Relaxed surfaces of LiAlTe2 (Pna21)

Miller indices refer to the conventional cell with roughly a = 7.3 Å, b = 8.8 Å, c = 7.0 Å. A slab's termination, or an adsorbate's site, needn't be the most stable one. Unless it was free, the lattice is the bulk crystal's, which may come from another functional.

A (010) slab (8 Al, 8 Li and 16 Te atoms), relaxed in r2SCAN+rVV10:
32
Lattice="7.0277 0 0 0 7.3197 0 0 0 29.5951" pbc="T T F"
Te 6.098 3.509 6.41
Te 2.791 0.566 6.836
Li 0.076 1.098 7.09
Al 3.943 2.813 7.38
Li 6.866 4.227 8.941
Te 2.616 4.266 9.052
Al 3.497 6.745 9.08
Te 6.12 6.864 9.161
Te 2.585 0.451 11.306
Al 6.995 0.565 11.395
Li 3.443 3.032 11.403
Te 6.18 3.054 11.426
Al 6.981 4.226 13.624
Te 6.165 6.708 13.574
Te 2.566 4.121 13.749
Li 3.439 6.693 13.682
Te 6.079 3.199 15.846
Li 6.953 0.627 15.913
Te 2.651 0.611 16.021
Al 3.467 3.094 15.971
Te 2.666 4.266 18.169
Li 6.957 4.288 18.192
Al 3.481 6.755 18.2
Te 6.098 6.869 18.289
Te 2.606 0.456 20.434
Al 7.011 0.574 20.515
Te 6.13 3.054 20.543
Li 3.353 3.092 20.654
Al 0.429 4.507 22.215
Li 3.59 6.221 22.506
Te 6.305 6.754 22.759
Te 2.584 3.81 23.185

A (120) slab (12 Al, 12 Li and 24 Te atoms), relaxed in r2SCAN+rVV10:
48
Lattice="7.0277 0 0 0 17.0433 0 0 0 23.1362" pbc="T T F"
Te 2.543 16.913 6.436
Te 2.816 4.38 6.687
Te 2.653 12.66 6.876
Te 2.861 8.491 6.961
Li 0.195 8.359 7.22
Li 0.268 4.173 7.365
Al 0.459 16.964 7.704
Al 0.325 12.741 7.831
Li 3.253 2.052 7.958
Li 3.299 14.999 8.217
Al 3.397 6.256 8.266
Al 3.425 10.606 8.328
Te 6.094 10.594 8.293
Te 6.089 14.878 8.394
Te 6.067 1.931 8.462
Te 6.054 6.314 8.533
Te 2.532 1.836 10.72
Te 2.573 6.257 10.789
Te 2.611 10.631 10.811
Al 6.951 1.934 10.945
Al 7.006 6.184 10.936
Te 2.632 14.798 10.926
Li 6.916 10.449 10.957
Li 6.925 14.833 11.11
Li 3.411 4.029 12.026
Te 6.146 4.064 12.21
Li 3.402 8.413 12.179
Al 3.492 12.678 12.2
Al 3.437 16.928 12.191
Te 6.125 8.231 12.325
Te 6.087 12.605 12.347
Te 6.046 17.026 12.416
Te 2.54 12.547 14.603
Te 2.575 3.984 14.742
Te 2.554 16.931 14.674
Te 2.581 8.268 14.843
Al 6.939 8.256 14.808
Li 6.813 3.863 14.919
Al 6.911 12.606 14.87
Li 6.767 16.81 15.178
Al 3.839 6.12 15.305
Al 3.973 1.898 15.432
Li 3.782 14.689 15.771
Li 3.709 10.503 15.917
Te 6.375 10.371 16.176
Te 6.167 6.202 16.26
Te 6.33 14.482 16.449
Te 6.057 1.949 16.7

A (100) slab (8 Al, 8 Li and 16 Te atoms), relaxed in r2SCAN+rVV10:
32
Lattice="7.0277 0 0 0 8.7271 0 0 0 26.5507" pbc="T T F"
Te 6.472 7.606 6.542
Te 6.131 3.327 6.93
Li 3.894 7.745 7.086
Al 3.773 3.339 7.797
Te 2.558 5.535 8.027
Al 6.898 5.616 8.025
Li 6.828 0.957 8.19
Te 2.602 1.144 8.397
Te 6.158 5.469 10.578
Li 3.429 5.404 10.663
Te 6.078 1.023 10.835
Al 3.47 1.037 10.897
Al 6.96 7.559 11.92
Li 6.947 3.293 12.012
Te 2.554 7.593 11.969
Te 2.633 3.181 12.129
Te 6.146 7.545 14.422
Li 3.433 7.656 14.538
Al 3.446 3.196 14.631
Te 6.068 3.23 14.582
Te 2.564 5.386 15.716
Al 6.983 5.401 15.653
Li 6.943 1.04 15.888
Te 2.644 1.105 15.973
Te 6.116 5.507 18.154
Li 3.314 5.32 18.361
Te 6.071 1.172 18.523
Al 3.385 1.252 18.525
Al 0.259 7.702 18.754
Li 0.38 3.381 19.465
Te 2.617 7.691 19.621
Te 2.958 3.242 20.009

A (011) slab (8 Al, 8 Li and 16 Te atoms), relaxed in r2SCAN+rVV10 with the first 12 atoms held:
32
Lattice="7.3197 0 0 0 11.2049 0 0 0 24.5106" pbc="T T F"
Te 4.315 4.237 10.57
Te 6.664 9.839 10.57
Al 6.769 3.732 11.256
Al 4.211 9.334 11.256
Te 3.146 0.392 11.907
Te 0.514 5.994 11.907
Li 3.018 5.417 12.604
Li 0.642 11.02 12.604
Te 6.806 2.121 13.299
Te 4.174 7.723 13.299
Li 4.302 1.563 14.011
Li 6.678 7.166 14.011
Te 4.087 1.343 7.45
Li 0.599 4.558 7.519
Te 6.893 6.945 7.45
Li 3.061 10.161 7.519
Li 6.316 0.483 8.623
Li 4.664 6.085 8.623
Te 0.671 2.564 9.25
Te 2.988 8.166 9.25
Al 3.206 1.973 9.771
Al 0.454 7.576 9.771
Te 2.968 3.769 14.746
Te 0.692 9.371 14.746
Al 0.462 3.279 15.482
Al 3.198 8.881 15.482
Al 4.245 5.467 16.159
Al 6.735 11.069 16.159
Te 6.778 5.55 16.271
Te 4.202 11.152 16.271
Te 0.543 1.661 17.501
Te 3.117 7.263 17.501

A (110) slab (8 Al, 8 Li and 16 Te atoms), relaxed in r2SCAN+rVV10:
32
Lattice="7.0277 0 0 0 11.3903 0 0 0 25.0984" pbc="T T F"
Te 6.449 0.913 6.727
Li 3.864 0.696 7.073
Te 2.694 7.792 7.966
Li 6.987 7.637 8.262
Te 6.053 5.07 8.428
Al 3.682 5.727 9.039
Al 6.918 0.34 9.099
Te 2.548 0.255 9.399
Al 3.456 9.319 10.007
Te 6.06 9.387 10.061
Te 2.5 4.156 10.627
Al 6.892 4.276 10.785
Te 6.211 1.824 11.209
Li 3.533 1.727 11.438
Te 2.609 8.325 12.31
Li 6.918 8.387 12.395
Li 3.405 5.724 12.703
Te 6.123 5.786 12.789
Li 0.02 0.994 13.66
Te 2.698 0.897 13.89
Al 3.378 9.835 14.314
Te 6.014 9.955 14.472
Te 2.547 4.724 15.037
Al 6.97 4.792 15.092
Te 6.062 2.466 15.699
Al 3.405 2.381 15.999
Al 0.169 8.385 16.06
Te 2.539 9.041 16.67
Li 3.473 6.474 16.836
Te 6.208 6.32 17.132
Li 0.35 2.025 18.026
Te 2.935 1.808 18.372

A (010) slab (12 Al, 12 Li and 24 Te atoms), relaxed in r2SCAN+rVV10 with the first 16 atoms held:
48
Lattice="7.0277 0 0 0 7.3197 0 0 0 38.348" pbc="T T F"
Li 0.002 4.302 15.933
Te 2.673 4.315 15.857
Al 3.524 6.769 15.894
Te 6.125 6.806 15.92
Te 2.611 0.514 18.064
Al 0.01 0.551 18.091
Li 3.516 3.018 18.052
Te 6.186 3.004 18.127
Te 6.186 6.664 20.221
Al 0.01 4.211 20.257
Te 2.611 4.174 20.284
Li 3.516 6.678 20.296
Li 0.002 0.642 22.415
Te 6.125 3.146 22.428
Te 2.673 0.656 22.491
Al 3.524 3.109 22.454
Te 2.847 4.167 6.392
Te 6.116 6.965 6.785
Li 0.261 4.478 7.084
Al 3.717 6.253 7.372
Li 3.44 3.129 8.876
Te 2.596 0.533 9.05
Al 6.988 0.525 9.075
Te 6.202 3.029 9.186
Te 6.164 6.678 11.264
Te 2.61 4.114 11.405
Al 7.022 4.207 11.367
Li 3.431 6.714 11.419
Li 6.974 0.627 13.575
Te 6.115 3.201 13.593
Te 2.671 0.651 13.733
Al 3.498 3.134 13.659
Te 2.671 4.311 24.615
Al 3.498 6.793 24.689
Li 6.974 4.287 24.773
Te 6.115 6.86 24.755
Te 2.61 0.454 26.943
Li 3.431 3.054 26.929
Al 7.022 0.547 26.981
Te 6.164 3.018 27.084
Te 6.202 6.689 29.162
Te 2.596 4.193 29.298
Al 6.988 4.185 29.273
Li 3.44 6.789 29.472
Al 3.717 2.594 30.976
Li 0.261 0.818 31.264
Te 6.116 3.305 31.563
Te 2.847 0.508 31.956

A (010) slab (12 Al, 12 Li and 24 Te atoms), relaxed in r2SCAN+rVV10 with the first 16 atoms held:
48
Lattice="7.0277 0 0 0 7.3197 0 0 0 38.3222" pbc="T T F"
Li 0.002 0.642 15.857
Te 2.673 0.656 15.933
Al 3.524 3.109 15.896
Te 6.125 3.146 15.869
Te 2.673 4.315 18.026
Li 0.002 4.302 18.102
Al 3.524 6.769 18.063
Te 6.125 6.806 18.089
Te 2.611 0.514 20.233
Li 3.516 3.018 20.221
Al 0.01 0.551 20.259
Te 6.186 3.004 20.296
Al 0.01 4.211 22.426
Te 6.186 6.664 22.389
Te 2.611 4.174 22.453
Li 3.516 6.678 22.465
Te 6.125 3.47 6.399
Te 2.812 0.53 6.798
Li 0.097 1.058 7.075
Al 3.954 2.781 7.339
Li 6.871 4.177 8.94
Te 2.628 4.232 9.014
Al 3.515 6.711 9.042
Te 6.138 6.823 9.144
Te 2.606 0.431 11.263
Al 7.017 0.52 11.379
Li 3.472 3.003 11.355
Te 6.206 3.01 11.437
Al 7.018 4.183 13.635
Li 3.476 6.696 13.628
Te 6.199 6.667 13.565
Te 2.608 4.126 13.68
Te 6.122 3.194 24.642
Li 6.99 0.624 24.694
Al 3.504 3.137 24.688
Te 2.685 0.653 24.757
Te 2.693 4.31 26.886
Al 3.503 6.8 26.943
Li 6.986 4.317 26.967
Te 6.12 6.889 27.06
Te 2.624 0.497 29.178
Al 0.001 0.609 29.28
Te 6.142 3.087 29.308
Li 3.357 3.142 29.382
Al 0.44 4.539 30.983
Li 3.61 6.262 31.248
Te 6.326 6.789 31.524
Te 2.611 3.85 31.923
